Relaxed structures from a DFT study of an adlayer of atomic H on N-terminated ε-TaN(10-11)

They can include metastable forms and reference structures, such as a clean host or a free molecule. Learned potentials proposed many of the starting structures, and made any amorphous part.

A slab (H8N48Ta48), relaxed in rev-vdW-DF2 with the first 56 atoms held:
104
Lattice="10.7408 0 0 0 10.4199 0 0 0 22.5" pbc="T T F"
N 3.712 1.023 6
N 9.083 3.628 6
N 3.712 6.233 6
N 9.083 8.838 6
Ta 5.541 0 6.553
Ta 0.17 2.605 6.553
Ta 5.541 5.21 6.553
Ta 0.17 7.815 6.553
Ta 2.224 0 6.961
N 7.594 0.559 6.961
Ta 7.594 2.605 6.961
N 2.224 3.164 6.961
Ta 2.224 5.21 6.961
N 7.594 5.769 6.961
Ta 7.594 7.815 6.961
N 2.224 8.374 6.961
Ta 9.648 0 7.369
Ta 4.277 2.605 7.369
Ta 9.648 5.21 7.369
Ta 4.277 7.815 7.369
N 0.735 1.023 7.922
N 6.106 3.628 7.922
N 0.735 6.233 7.922
N 6.106 8.838 7.922
N 5.292 1.023 8.447
N 10.662 3.628 8.447
N 5.292 6.233 8.447
N 10.662 8.838 8.447
Ta 7.12 0 9
Ta 1.75 2.605 9
Ta 7.12 5.21 9
Ta 1.75 7.815 9
Ta 3.803 0 9.408
N 9.174 0.559 9.408
Ta 9.174 2.605 9.408
N 3.803 3.164 9.408
Ta 3.803 5.21 9.408
N 9.174 5.769 9.408
Ta 9.174 7.815 9.408
N 3.803 8.374 9.408
Ta 0.486 0 9.816
Ta 5.857 2.605 9.816
Ta 0.486 5.21 9.816
Ta 5.857 7.815 9.816
N 2.315 1.023 10.369
N 7.685 3.628 10.369
N 2.315 6.233 10.369
N 7.685 8.838 10.369
N 6.872 1.023 10.894
N 1.501 3.628 10.894
N 6.872 6.233 10.894
N 1.501 8.838 10.894
Ta 8.7 0 11.447
Ta 3.33 2.605 11.447
Ta 8.7 5.21 11.447
Ta 3.33 7.815 11.447
Ta 0.022 2.594 11.847
N 5.387 3.156 11.849
N 0.018 5.779 11.85
N 0.008 0.555 11.868
Ta 5.389 5.197 11.863
Ta 0.008 7.821 11.857
N 5.38 8.366 11.856
Ta 5.378 10.414 11.864
Ta 2.045 0.011 12.284
Ta 7.432 2.609 12.273
Ta 2.062 5.22 12.275
Ta 7.434 7.808 12.266
N 3.885 1.023 12.818
N 9.281 3.622 12.791
N 3.898 6.227 12.805
N 9.254 8.842 12.809
N 8.407 0.994 13.344
N 3.067 3.604 13.312
N 8.432 6.192 13.315
N 3.066 8.811 13.329
Ta 4.952 2.592 13.881
Ta 10.339 5.195 13.908
Ta 4.952 7.756 13.922
Ta 10.293 10.394 13.949
N 6.966 8.432 14.247
Ta 6.87 10.398 14.213
N 1.572 0.646 14.288
Ta 1.539 2.659 14.322
N 6.996 3.2 14.331
Ta 6.909 5.236 14.34
N 1.615 5.881 14.26
Ta 1.497 7.877 14.323
Ta 9.071 2.645 14.604
Ta 3.667 5.144 14.64
Ta 9.032 7.745 14.64
Ta 3.581 10.341 14.657
N 10.721 3.598 15.163
N 5.33 6.162 15.175
N 10.666 8.781 15.192
N 5.359 0.957 15.253
H 4.62 3.66 15.419
H 9.999 6.307 15.422
H 4.569 8.906 15.434
H 9.805 1.079 15.483
H 2.459 3.945 15.64
H 7.832 6.534 15.638
H 2.415 9.13 15.634
H 5.529 1.263 16.22

A slab (H12N48Ta48), relaxed in rev-vdW-DF2 with the first 56 atoms held:
108
Lattice="10.7408 0 0 0 10.4199 0 0 0 22.5" pbc="T T F"
N 3.712 1.023 6
N 9.083 3.628 6
N 3.712 6.233 6
N 9.083 8.838 6
Ta 5.541 0 6.553
Ta 0.17 2.605 6.553
Ta 5.541 5.21 6.553
Ta 0.17 7.815 6.553
Ta 2.224 0 6.961
N 7.594 0.559 6.961
Ta 7.594 2.605 6.961
N 2.224 3.164 6.961
Ta 2.224 5.21 6.961
N 7.594 5.769 6.961
Ta 7.594 7.815 6.961
N 2.224 8.374 6.961
Ta 9.648 0 7.369
Ta 4.277 2.605 7.369
Ta 9.648 5.21 7.369
Ta 4.277 7.815 7.369
N 0.735 1.023 7.922
N 6.106 3.628 7.922
N 0.735 6.233 7.922
N 6.106 8.838 7.922
N 5.292 1.023 8.447
N 10.662 3.628 8.447
N 5.292 6.233 8.447
N 10.662 8.838 8.447
Ta 7.12 0 9
Ta 1.75 2.605 9
Ta 7.12 5.21 9
Ta 1.75 7.815 9
Ta 3.803 0 9.408
N 9.174 0.559 9.408
Ta 9.174 2.605 9.408
N 3.803 3.164 9.408
Ta 3.803 5.21 9.408
N 9.174 5.769 9.408
Ta 9.174 7.815 9.408
N 3.803 8.374 9.408
Ta 0.486 0 9.816
Ta 5.857 2.605 9.816
Ta 0.486 5.21 9.816
Ta 5.857 7.815 9.816
N 2.315 1.023 10.369
N 7.685 3.628 10.369
N 2.315 6.233 10.369
N 7.685 8.838 10.369
N 6.872 1.023 10.894
N 1.501 3.628 10.894
N 6.872 6.233 10.894
N 1.501 8.838 10.894
Ta 8.7 0 11.447
Ta 3.33 2.605 11.447
Ta 8.7 5.21 11.447
Ta 3.33 7.815 11.447
N 0.022 5.766 11.848
Ta 5.385 0.005 11.87
N 0.013 0.556 11.857
Ta 0.013 2.603 11.864
N 5.387 3.166 11.856
Ta 5.381 5.214 11.875
Ta 0.013 7.809 11.851
N 5.388 8.377 11.854
Ta 2.056 0.004 12.273
Ta 7.43 2.613 12.27
Ta 2.077 5.218 12.273
Ta 7.433 7.819 12.268
N 3.891 1.022 12.822
N 9.264 3.626 12.814
N 3.894 6.241 12.832
N 9.264 8.83 12.801
N 8.452 0.998 13.314
N 3.061 3.595 13.318
N 8.435 6.203 13.304
N 3.064 8.812 13.319
Ta 4.932 2.599 13.897
Ta 10.309 5.204 13.88
Ta 4.951 7.81 13.887
Ta 10.315 10.362 13.924
N 1.576 5.845 14.24
Ta 6.928 0.024 14.287
N 1.59 0.621 14.274
Ta 1.548 2.615 14.279
N 6.956 3.232 14.272
Ta 6.929 5.23 14.292
Ta 1.515 7.853 14.325
N 6.974 8.462 14.255
Ta 8.967 2.538 14.647
Ta 9.031 7.757 14.637
Ta 3.559 5.148 14.73
Ta 3.591 10.336 14.653
N 5.354 6.204 15.245
N 10.685 8.766 15.182
N 5.323 0.965 15.273
N 10.701 3.583 15.263
H 9.947 1.104 15.433
H 9.983 6.279 15.42
H 4.578 8.891 15.439
H 4.567 3.648 15.455
H 7.793 1.267 15.607
H 2.37 3.816 15.574
H 7.818 6.513 15.621
H 2.421 9.127 15.624
H 5.46 1.295 16.236
H 0.131 3.939 16.211
H 5.462 6.515 16.215
H 3.183 5.542 16.451

A slab (H12N48Ta48), relaxed in rev-vdW-DF2 with the first 56 atoms held:
108
Lattice="10.7408 0 0 0 10.4199 0 0 0 22.5" pbc="T T F"
N 3.712 1.023 6
N 9.083 3.628 6
N 3.712 6.233 6
N 9.083 8.838 6
Ta 5.541 0 6.553
Ta 0.17 2.605 6.553
Ta 5.541 5.21 6.553
Ta 0.17 7.815 6.553
Ta 2.224 0 6.961
N 7.594 0.559 6.961
Ta 7.594 2.605 6.961
N 2.224 3.164 6.961
Ta 2.224 5.21 6.961
N 7.594 5.769 6.961
Ta 7.594 7.815 6.961
N 2.224 8.374 6.961
Ta 9.648 0 7.369
Ta 4.277 2.605 7.369
Ta 9.648 5.21 7.369
Ta 4.277 7.815 7.369
N 0.735 1.023 7.922
N 6.106 3.628 7.922
N 0.735 6.233 7.922
N 6.106 8.838 7.922
N 5.292 1.023 8.447
N 10.662 3.628 8.447
N 5.292 6.233 8.447
N 10.662 8.838 8.447
Ta 7.12 0 9
Ta 1.75 2.605 9
Ta 7.12 5.21 9
Ta 1.75 7.815 9
Ta 3.803 0 9.408
N 9.174 0.559 9.408
Ta 9.174 2.605 9.408
N 3.803 3.164 9.408
Ta 3.803 5.21 9.408
N 9.174 5.769 9.408
Ta 9.174 7.815 9.408
N 3.803 8.374 9.408
Ta 0.486 0 9.816
Ta 5.857 2.605 9.816
Ta 0.486 5.21 9.816
Ta 5.857 7.815 9.816
N 2.315 1.023 10.369
N 7.685 3.628 10.369
N 2.315 6.233 10.369
N 7.685 8.838 10.369
N 6.872 1.023 10.894
N 1.501 3.628 10.894
N 6.872 6.233 10.894
N 1.501 8.838 10.894
Ta 8.7 0 11.447
Ta 3.33 2.605 11.447
Ta 8.7 5.21 11.447
Ta 3.33 7.815 11.447
N 0.02 5.768 11.848
Ta 5.38 0.003 11.865
N 0.014 0.558 11.861
Ta 0.014 2.605 11.873
N 5.39 3.164 11.853
Ta 5.385 5.212 11.871
Ta 0.013 7.81 11.853
N 5.386 8.375 11.854
Ta 2.054 0.006 12.272
Ta 7.451 2.606 12.271
Ta 2.059 5.225 12.269
Ta 7.433 7.818 12.27
N 3.888 1.025 12.817
N 9.266 3.63 12.823
N 3.894 6.236 12.823
N 9.265 8.829 12.805
N 8.439 0.983 13.32
N 3.074 3.608 13.311
N 8.433 6.198 13.307
N 3.067 8.818 13.316
Ta 4.938 2.597 13.885
Ta 10.316 5.203 13.882
Ta 4.946 7.805 13.892
Ta 10.307 10.375 13.932
N 6.948 3.23 14.235
Ta 6.922 0.015 14.277
N 1.587 0.626 14.272
Ta 1.548 2.62 14.284
Ta 6.938 5.222 14.305
N 1.588 5.855 14.27
Ta 1.516 7.865 14.322
N 6.971 8.448 14.259
Ta 9.033 7.751 14.639
Ta 8.935 2.544 14.726
Ta 3.587 5.145 14.651
Ta 3.59 10.346 14.652
N 10.722 3.597 15.242
N 10.685 8.763 15.182
N 5.326 0.976 15.264
N 5.333 6.181 15.271
H 4.577 3.688 15.432
H 9.982 6.279 15.422
H 4.585 8.895 15.437
H 9.933 1.065 15.458
H 7.747 1.212 15.575
H 2.417 3.89 15.603
H 7.819 6.495 15.623
H 2.422 9.134 15.626
H 5.495 1.33 16.214
H 0.089 3.908 16.212
H 5.476 6.51 16.234
H 8.545 2.956 16.442

A slab (H12N48Ta48), relaxed in rev-vdW-DF2 with the first 56 atoms held:
108
Lattice="10.7408 0 0 0 10.4199 0 0 0 22.5" pbc="T T F"
N 3.712 1.023 6
N 9.083 3.628 6
N 3.712 6.233 6
N 9.083 8.838 6
Ta 5.541 0 6.553
Ta 0.17 2.605 6.553
Ta 5.541 5.21 6.553
Ta 0.17 7.815 6.553
Ta 2.224 0 6.961
N 7.594 0.559 6.961
Ta 7.594 2.605 6.961
N 2.224 3.164 6.961
Ta 2.224 5.21 6.961
N 7.594 5.769 6.961
Ta 7.594 7.815 6.961
N 2.224 8.374 6.961
Ta 9.648 0 7.369
Ta 4.277 2.605 7.369
Ta 9.648 5.21 7.369
Ta 4.277 7.815 7.369
N 0.735 1.023 7.922
N 6.106 3.628 7.922
N 0.735 6.233 7.922
N 6.106 8.838 7.922
N 5.292 1.023 8.447
N 10.662 3.628 8.447
N 5.292 6.233 8.447
N 10.662 8.838 8.447
Ta 7.12 0 9
Ta 1.75 2.605 9
Ta 7.12 5.21 9
Ta 1.75 7.815 9
Ta 3.803 0 9.408
N 9.174 0.559 9.408
Ta 9.174 2.605 9.408
N 3.803 3.164 9.408
Ta 3.803 5.21 9.408
N 9.174 5.769 9.408
Ta 9.174 7.815 9.408
N 3.803 8.374 9.408
Ta 0.486 0 9.816
Ta 5.857 2.605 9.816
Ta 0.486 5.21 9.816
Ta 5.857 7.815 9.816
N 2.315 1.023 10.369
N 7.685 3.628 10.369
N 2.315 6.233 10.369
N 7.685 8.838 10.369
N 6.872 1.023 10.894
N 1.501 3.628 10.894
N 6.872 6.233 10.894
N 1.501 8.838 10.894
Ta 8.7 0 11.447
Ta 3.33 2.605 11.447
Ta 8.7 5.21 11.447
Ta 3.33 7.815 11.447
N 0.016 0.556 11.856
Ta 0.016 2.604 11.871
N 5.387 3.161 11.856
Ta 5.387 5.209 11.871
N 0.016 5.766 11.856
Ta 0.016 7.814 11.871
N 5.387 8.371 11.856
Ta 5.387 10.419 11.871
Ta 2.061 0.006 12.267
Ta 7.431 2.611 12.267
Ta 2.061 5.216 12.267
Ta 7.431 7.821 12.267
N 3.893 1.019 12.82
N 9.263 3.624 12.82
N 3.893 6.229 12.82
N 9.263 8.834 12.82
N 8.443 1 13.31
N 3.072 3.606 13.31
N 8.443 6.21 13.31
N 3.072 8.815 13.31
Ta 4.932 2.589 13.893
Ta 10.302 5.193 13.893
Ta 4.932 7.799 13.893
Ta 10.302 10.403 13.893
Ta 6.941 0.011 14.302
N 1.585 0.618 14.272
Ta 1.571 2.615 14.302
N 6.956 3.223 14.272
Ta 6.941 5.221 14.302
N 1.585 5.828 14.272
Ta 1.571 7.825 14.301
N 6.956 8.433 14.272
Ta 8.954 2.541 14.656
Ta 3.583 5.146 14.656
Ta 8.954 7.751 14.656
Ta 3.583 10.356 14.656
N 5.335 0.964 15.27
N 10.705 3.569 15.27
N 5.335 6.174 15.27
N 10.705 8.779 15.27
H 9.944 1.08 15.438
H 4.573 3.684 15.439
H 9.945 6.29 15.438
H 4.573 8.895 15.438
H 7.789 1.268 15.616
H 2.418 3.874 15.615
H 7.789 6.478 15.616
H 2.418 9.084 15.615
H 5.478 1.306 16.228
H 0.108 3.911 16.227
H 5.479 6.516 16.228
H 0.108 9.121 16.227

A slab (H12N48Ta48), relaxed in rev-vdW-DF2 with the first 56 atoms held:
108
Lattice="10.7408 0 0 0 10.4199 0 0 0 22.5" pbc="T T F"
N 3.712 1.023 6
N 9.083 3.628 6
N 3.712 6.233 6
N 9.083 8.838 6
Ta 5.541 0 6.553
Ta 0.17 2.605 6.553
Ta 5.541 5.21 6.553
Ta 0.17 7.815 6.553
Ta 2.224 0 6.961
N 7.594 0.559 6.961
Ta 7.594 2.605 6.961
N 2.224 3.164 6.961
Ta 2.224 5.21 6.961
N 7.594 5.769 6.961
Ta 7.594 7.815 6.961
N 2.224 8.374 6.961
Ta 9.648 0 7.369
Ta 4.277 2.605 7.369
Ta 9.648 5.21 7.369
Ta 4.277 7.815 7.369
N 0.735 1.023 7.922
N 6.106 3.628 7.922
N 0.735 6.233 7.922
N 6.106 8.838 7.922
N 5.292 1.023 8.447
N 10.662 3.628 8.447
N 5.292 6.233 8.447
N 10.662 8.838 8.447
Ta 7.12 0 9
Ta 1.75 2.605 9
Ta 7.12 5.21 9
Ta 1.75 7.815 9
Ta 3.803 0 9.408
N 9.174 0.559 9.408
Ta 9.174 2.605 9.408
N 3.803 3.164 9.408
Ta 3.803 5.21 9.408
N 9.174 5.769 9.408
Ta 9.174 7.815 9.408
N 3.803 8.374 9.408
Ta 0.486 0 9.816
Ta 5.857 2.605 9.816
Ta 0.486 5.21 9.816
Ta 5.857 7.815 9.816
N 2.315 1.023 10.369
N 7.685 3.628 10.369
N 2.315 6.233 10.369
N 7.685 8.838 10.369
N 6.872 1.023 10.894
N 1.501 3.628 10.894
N 6.872 6.233 10.894
N 1.501 8.838 10.894
Ta 8.7 0 11.447
Ta 3.33 2.605 11.447
Ta 8.7 5.21 11.447
Ta 3.33 7.815 11.447
N 0.022 5.762 11.844
N 5.39 8.387 11.848
Ta 5.377 0.014 11.869
N 0.01 0.545 11.858
Ta 0.009 2.595 11.864
N 5.381 3.167 11.863
Ta 5.39 5.213 11.868
Ta 0.018 7.802 11.857
Ta 7.44 2.609 12.277
Ta 2.079 5.219 12.266
Ta 7.438 7.818 12.269
Ta 2.058 10.417 12.265
N 3.879 1.035 12.826
N 9.261 3.627 12.817
N 3.908 6.25 12.812
N 9.27 8.823 12.801
N 8.435 0.984 13.322
N 8.445 6.198 13.306
N 3.063 8.808 13.318
N 3.03 3.606 13.365
Ta 4.916 2.615 13.914
Ta 10.326 5.198 13.872
Ta 4.963 7.825 13.882
Ta 10.302 10.361 13.93
Ta 1.488 2.564 14.206
N 6.939 3.227 14.242
Ta 6.915 0.028 14.282
N 1.579 0.588 14.262
Ta 6.953 5.224 14.302
N 1.608 5.809 14.262
Ta 1.526 7.84 14.336
N 6.988 8.466 14.254
Ta 9.043 7.745 14.637
Ta 8.932 2.544 14.725
Ta 3.613 5.222 14.683
Ta 3.593 10.335 14.651
N 0.022 3.581 15.218
N 5.39 6.223 15.237
N 10.696 8.756 15.178
N 5.315 0.982 15.278
H 9.943 1.068 15.448
H 10.004 6.273 15.411
H 4.599 8.905 15.433
H 4.47 3.656 15.475
H 7.751 1.216 15.583
H 7.837 6.507 15.62
H 2.433 9.124 15.624
H 5.473 1.313 16.237
H 0.167 3.862 16.196
H 5.467 6.539 16.21
H 8.551 2.966 16.437
H 3.149 5.461 16.415

A slab (H16N48Ta48), relaxed in rev-vdW-DF2 with the first 56 atoms held:
112
Lattice="10.7408 0 0 0 10.4199 0 0 0 22.5" pbc="T T F"
N 3.712 1.023 6
N 9.083 3.628 6
N 3.712 6.233 6
N 9.083 8.838 6
Ta 5.541 0 6.553
Ta 0.17 2.605 6.553
Ta 5.541 5.21 6.553
Ta 0.17 7.815 6.553
Ta 2.224 0 6.961
N 7.594 0.559 6.961
Ta 7.594 2.605 6.961
N 2.224 3.164 6.961
Ta 2.224 5.21 6.961
N 7.594 5.769 6.961
Ta 7.594 7.815 6.961
N 2.224 8.374 6.961
Ta 9.648 0 7.369
Ta 4.277 2.605 7.369
Ta 9.648 5.21 7.369
Ta 4.277 7.815 7.369
N 0.735 1.023 7.922
N 6.106 3.628 7.922
N 0.735 6.233 7.922
N 6.106 8.838 7.922
N 5.292 1.023 8.447
N 10.662 3.628 8.447
N 5.292 6.233 8.447
N 10.662 8.838 8.447
Ta 7.12 0 9
Ta 1.75 2.605 9
Ta 7.12 5.21 9
Ta 1.75 7.815 9
Ta 3.803 0 9.408
N 9.174 0.559 9.408
Ta 9.174 2.605 9.408
N 3.803 3.164 9.408
Ta 3.803 5.21 9.408
N 9.174 5.769 9.408
Ta 9.174 7.815 9.408
N 3.803 8.374 9.408
Ta 0.486 0 9.816
Ta 5.857 2.605 9.816
Ta 0.486 5.21 9.816
Ta 5.857 7.815 9.816
N 2.315 1.023 10.369
N 7.685 3.628 10.369
N 2.315 6.233 10.369
N 7.685 8.838 10.369
N 6.872 1.023 10.894
N 1.501 3.628 10.894
N 6.872 6.233 10.894
N 1.501 8.838 10.894
Ta 8.7 0 11.447
Ta 3.33 2.605 11.447
Ta 8.7 5.21 11.447
Ta 3.33 7.815 11.447
N 0.019 0.565 11.846
N 5.389 3.17 11.846
N 0.019 5.775 11.846
N 5.389 8.38 11.846
Ta 5.379 0.008 11.869
Ta 0.009 2.613 11.869
Ta 5.379 5.218 11.869
Ta 0.009 7.823 11.869
Ta 2.078 0.004 12.27
Ta 7.449 2.609 12.27
Ta 2.078 5.213 12.27
Ta 7.449 7.819 12.27
N 3.893 1.03 12.825
N 9.264 3.635 12.825
N 3.893 6.24 12.825
N 9.264 8.845 12.825
N 8.433 0.981 13.317
N 3.063 3.586 13.317
N 8.433 6.191 13.317
N 3.063 8.796 13.317
Ta 10.323 0.003 13.883
Ta 4.952 2.607 13.883
Ta 10.323 5.213 13.883
Ta 4.952 7.817 13.883
N 1.589 0.626 14.232
N 6.959 3.231 14.232
N 1.589 5.836 14.232
N 6.959 8.441 14.232
Ta 6.909 0.015 14.28
Ta 1.538 2.62 14.28
Ta 6.909 5.225 14.28
Ta 1.538 7.83 14.28
Ta 8.94 2.531 14.724
Ta 3.57 5.136 14.723
Ta 8.94 7.741 14.723
Ta 3.57 10.346 14.723
N 5.343 1.002 15.242
N 10.713 3.607 15.242
N 5.343 6.212 15.242
N 10.713 8.817 15.242
H 9.952 1.044 15.445
H 4.581 3.649 15.445
H 9.952 6.254 15.445
H 4.581 8.859 15.445
H 7.747 1.228 15.566
H 2.376 3.834 15.566
H 7.747 6.439 15.566
H 2.377 9.044 15.566
H 5.471 1.323 16.207
H 0.1 3.928 16.207
H 5.471 6.533 16.207
H 0.1 9.138 16.207
H 3.18 0.333 16.431
H 8.551 2.937 16.431
H 3.18 5.543 16.431
H 8.551 8.149 16.43

A slab (H16N48Ta48), relaxed in rev-vdW-DF2 with the first 56 atoms held:
112
Lattice="10.7408 0 0 0 10.4199 0 0 0 22.5" pbc="T T F"
N 3.712 1.023 6
N 9.083 3.628 6
N 3.712 6.233 6
N 9.083 8.838 6
Ta 5.541 0 6.553
Ta 0.17 2.605 6.553
Ta 5.541 5.21 6.553
Ta 0.17 7.815 6.553
Ta 2.224 0 6.961
N 7.594 0.559 6.961
Ta 7.594 2.605 6.961
N 2.224 3.164 6.961
Ta 2.224 5.21 6.961
N 7.594 5.769 6.961
Ta 7.594 7.815 6.961
N 2.224 8.374 6.961
Ta 9.648 0 7.369
Ta 4.277 2.605 7.369
Ta 9.648 5.21 7.369
Ta 4.277 7.815 7.369
N 0.735 1.023 7.922
N 6.106 3.628 7.922
N 0.735 6.233 7.922
N 6.106 8.838 7.922
N 5.292 1.023 8.447
N 10.662 3.628 8.447
N 5.292 6.233 8.447
N 10.662 8.838 8.447
Ta 7.12 0 9
Ta 1.75 2.605 9
Ta 7.12 5.21 9
Ta 1.75 7.815 9
Ta 3.803 0 9.408
N 9.174 0.559 9.408
Ta 9.174 2.605 9.408
N 3.803 3.164 9.408
Ta 3.803 5.21 9.408
N 9.174 5.769 9.408
Ta 9.174 7.815 9.408
N 3.803 8.374 9.408
Ta 0.486 0 9.816
Ta 5.857 2.605 9.816
Ta 0.486 5.21 9.816
Ta 5.857 7.815 9.816
N 2.315 1.023 10.369
N 7.685 3.628 10.369
N 2.315 6.233 10.369
N 7.685 8.838 10.369
N 6.872 1.023 10.894
N 1.501 3.628 10.894
N 6.872 6.233 10.894
N 1.501 8.838 10.894
Ta 8.7 0 11.447
Ta 3.33 2.605 11.447
Ta 8.7 5.21 11.447
Ta 3.33 7.815 11.447
N 5.391 3.167 11.848
N 0.014 5.772 11.846
Ta 5.38 0.008 11.87
N 0.021 0.564 11.852
Ta 0.014 2.611 11.874
Ta 5.388 5.213 11.867
Ta 0.008 7.821 11.866
N 5.386 8.377 11.861
Ta 2.075 0.003 12.273
Ta 7.451 2.605 12.267
Ta 2.059 5.219 12.254
Ta 7.442 7.817 12.271
N 3.893 1.035 12.821
N 9.262 3.63 12.824
N 3.905 6.241 12.824
N 9.266 8.84 12.82
N 8.432 0.982 13.315
N 3.071 3.61 13.319
N 8.441 6.196 13.314
N 3.07 8.816 13.32
Ta 10.311 0.003 13.888
Ta 4.947 2.612 13.878
Ta 10.306 5.201 13.882
Ta 4.948 7.822 13.905
N 1.584 0.639 14.233
N 6.955 3.223 14.23
N 1.565 5.794 14.229
N 6.946 8.427 14.229
Ta 6.919 0.012 14.284
Ta 1.549 2.627 14.299
Ta 6.944 5.213 14.28
Ta 1.568 7.817 14.322
Ta 8.932 2.533 14.727
Ta 3.572 5.165 14.66
Ta 8.94 7.754 14.72
Ta 3.571 10.384 14.724
N 5.354 1.017 15.236
N 10.71 3.598 15.247
N 5.359 6.163 15.246
H 3.224 7.13 15.152
N 10.731 8.804 15.234
H 4.564 3.707 15.412
H 9.956 6.262 15.439
H 9.946 1.044 15.451
H 4.625 8.905 15.451
H 7.751 1.223 15.568
H 2.424 3.897 15.63
H 7.763 6.429 15.567
H 2.371 9.081 15.573
H 5.489 1.341 16.199
H 0.075 3.904 16.22
H 5.49 6.519 16.201
H 0.12 9.146 16.192
H 3.177 0.384 16.431
H 8.537 2.933 16.438
H 8.548 8.169 16.429

A slab (H16N48Ta48), relaxed in rev-vdW-DF2 with the first 56 atoms held:
112
Lattice="10.7408 0 0 0 10.4199 0 0 0 22.5" pbc="T T F"
N 3.712 1.023 6
N 9.083 3.628 6
N 3.712 6.233 6
N 9.083 8.838 6
Ta 5.541 0 6.553
Ta 0.17 2.605 6.553
Ta 5.541 5.21 6.553
Ta 0.17 7.815 6.553
Ta 2.224 0 6.961
N 7.594 0.559 6.961
Ta 7.594 2.605 6.961
N 2.224 3.164 6.961
Ta 2.224 5.21 6.961
N 7.594 5.769 6.961
Ta 7.594 7.815 6.961
N 2.224 8.374 6.961
Ta 9.648 0 7.369
Ta 4.277 2.605 7.369
Ta 9.648 5.21 7.369
Ta 4.277 7.815 7.369
N 0.735 1.023 7.922
N 6.106 3.628 7.922
N 0.735 6.233 7.922
N 6.106 8.838 7.922
N 5.292 1.023 8.447
N 10.662 3.628 8.447
N 5.292 6.233 8.447
N 10.662 8.838 8.447
Ta 7.12 0 9
Ta 1.75 2.605 9
Ta 7.12 5.21 9
Ta 1.75 7.815 9
Ta 3.803 0 9.408
N 9.174 0.559 9.408
Ta 9.174 2.605 9.408
N 3.803 3.164 9.408
Ta 3.803 5.21 9.408
N 9.174 5.769 9.408
Ta 9.174 7.815 9.408
N 3.803 8.374 9.408
Ta 0.486 0 9.816
Ta 5.857 2.605 9.816
Ta 0.486 5.21 9.816
Ta 5.857 7.815 9.816
N 2.315 1.023 10.369
N 7.685 3.628 10.369
N 2.315 6.233 10.369
N 7.685 8.838 10.369
N 6.872 1.023 10.894
N 1.501 3.628 10.894
N 6.872 6.233 10.894
N 1.501 8.838 10.894
Ta 8.7 0 11.447
Ta 3.33 2.605 11.447
Ta 8.7 5.21 11.447
Ta 3.33 7.815 11.447
N 0.019 0.559 11.85
N 5.387 3.167 11.849
Ta 5.38 0.006 11.87
Ta 0.017 2.604 11.863
Ta 5.383 5.215 11.871
N 0.014 5.767 11.863
Ta 0.013 7.819 11.868
N 5.387 8.377 11.853
Ta 7.442 2.612 12.261
Ta 2.073 5.211 12.271
Ta 7.427 7.824 12.268
Ta 2.077 10.419 12.269
N 3.889 1.024 12.822
N 9.278 3.63 12.821
N 3.896 6.234 12.822
N 9.264 8.842 12.817
N 8.435 1.005 13.318
N 3.068 3.592 13.311
N 8.448 6.228 13.305
N 3.062 8.798 13.317
Ta 10.305 0.005 13.888
Ta 4.929 2.598 13.883
Ta 10.317 5.197 13.907
Ta 4.938 7.81 13.893
N 1.578 0.604 14.232
N 6.929 3.206 14.235
N 1.573 5.824 14.23
Ta 6.917 0.022 14.274
Ta 1.579 2.598 14.277
Ta 6.94 5.215 14.316
Ta 1.556 7.825 14.289
N 6.964 8.447 14.268
Ta 8.972 7.765 14.645
Ta 8.921 2.559 14.744
Ta 3.563 5.148 14.721
Ta 3.562 10.35 14.728
H 8.659 4.561 15.031
N 5.345 0.994 15.239
N 0.013 3.575 15.236
N 5.359 6.189 15.235
N 10.703 8.801 15.264
H 9.93 1.059 15.443
H 4.572 3.656 15.442
H 9.988 6.328 15.435
H 4.579 8.86 15.451
H 7.752 1.23 15.573
H 2.394 3.83 15.56
H 7.791 6.519 15.604
H 2.383 9.022 15.576
H 5.469 1.326 16.201
H 0.151 3.892 16.203
H 5.473 6.497 16.206
H 0.13 9.149 16.217
H 3.167 0.329 16.44
H 3.167 5.571 16.429
H 8.592 2.868 16.486
